Relaxed structures from a DFT study of the aqueous cleavage of the Si-O bond of Si(OSiH3)(CH3)2-OSiH3 (a cluster model of a low-k organosilicate) by acid hydrolysis with H3O⁺; 3 further explicit waters

They can include metastable forms and fragments. Learned potentials proposed many of the starting structures.

The reactants' complex (2 C, 21 H, 6 O and 3 Si atoms, charge +1, singlet), relaxed in B3LYP-D4 in a continuum of water:
32
pbc="F F F"
C -0.817 2.186 -1.164
Si -0.432 1.385 0.452
C -0.654 2.469 1.934
O -1.394 0.033 0.6
Si -1.924 -1.029 1.757
O 1.145 0.846 0.397
Si 2.281 0.294 1.474
O -1.845 -1.071 -1.987
O 1.341 -2.965 -0.089
O 0.603 -1.791 -2.269
O 1.99 0.361 -2.238
H -0.162 3.058 -1.323
H -1.863 2.534 -1.177
H -0.675 1.488 -2.003
H -0.011 3.361 1.852
H -1.701 2.806 2.014
H -0.393 1.943 2.867
H -0.935 -2.125 1.904
H -2.088 -0.332 3.053
H -3.216 -1.583 1.296
H 2.826 1.432 2.251
H 1.66 -0.683 2.399
H 3.358 -0.347 0.69
H -2.46 -1.819 -1.927
H 1.752 0.691 -1.344
H -1.846 -0.657 -1.098
H 1.464 -3.923 -0.193
H 0.692 -2.872 0.628
H 0.875 -2.273 -1.412
H -0.387 -1.531 -2.177
H 1.664 1.035 -2.855
H 1.153 -0.922 -2.313

The products' complex (2 C, 21 H, 6 O and 3 Si atoms, charge +1, singlet), relaxed in B3LYP-D4 in a continuum of water:
32
pbc="F F F"
C 0.145 -3.12 -0.504
Si 0.621 -1.343 -0.68
C 1.995 -0.982 -1.861
O 1.03 -0.777 0.839
Si 2.219 0.124 1.56
O -0.504 2.121 -0.554
Si 0.416 3.207 -1.417
O -1.223 2.057 1.893
O -1.423 -0.372 2.251
O -0.696 -0.445 -1.175
O -3.006 -1.122 0.138
H -0.18 -3.535 -1.472
H -0.682 -3.232 0.216
H 0.999 -3.714 -0.142
H 2.93 -1.465 -1.533
H 2.175 0.103 -1.937
H 1.748 -1.36 -2.866
H 1.753 0.447 2.928
H 3.476 -0.659 1.624
H 2.455 1.372 0.798
H 1.735 2.62 -1.747
H 0.574 4.389 -0.542
H -0.277 3.589 -2.672
H -3.286 -2.048 0.064
H -2.083 2.5 2.003
H -0.595 1.171 -0.861
H -1.35 0.989 2.082
H -0.56 -0.684 1.905
H -0.944 2.152 0.909
H -1.574 -0.697 -0.793
H -3.802 -0.596 -0.041
H -2.085 -0.692 1.588

An intermediate (2 C, 21 H, 6 O and 3 Si atoms, charge +1, singlet), relaxed in B3LYP-D4 in a continuum of water:
32
pbc="F F F"
C 0.345 2.016 -0.053
Si -0.002 0.229 0.32
C 0.166 -0.526 2.01
O -0.044 -0.82 -0.959
Si -0.937 -1.514 -2.148
O 2.097 -0.08 0.118
Si 2.795 -1.102 -1.008
O -3.329 -1.575 1.122
O 3.601 1.107 1.904
O -3.11 1.753 -1.439
O -1.842 0.449 0.428
H 1.093 2.408 0.654
H 0.77 2.108 -1.065
H -0.555 2.644 0.008
H 0.566 -1.549 1.924
H -0.789 -0.566 2.554
H 0.883 0.057 2.61
H -1.562 -0.47 -2.999
H -0.029 -2.348 -2.967
H -2.003 -2.366 -1.565
H 2.332 -2.492 -0.81
H 2.488 -0.643 -2.379
H 4.259 -1.03 -0.777
H -3.177 -2.318 0.515
H 2.684 0.388 0.79
H -3.096 -1.919 2
H 3.819 2.023 1.667
H 3.1 1.179 2.733
H -3.091 2.715 -1.31
H -2.686 1.607 -2.3
H -2.417 -0.335 0.708
H -2.33 0.971 -0.289
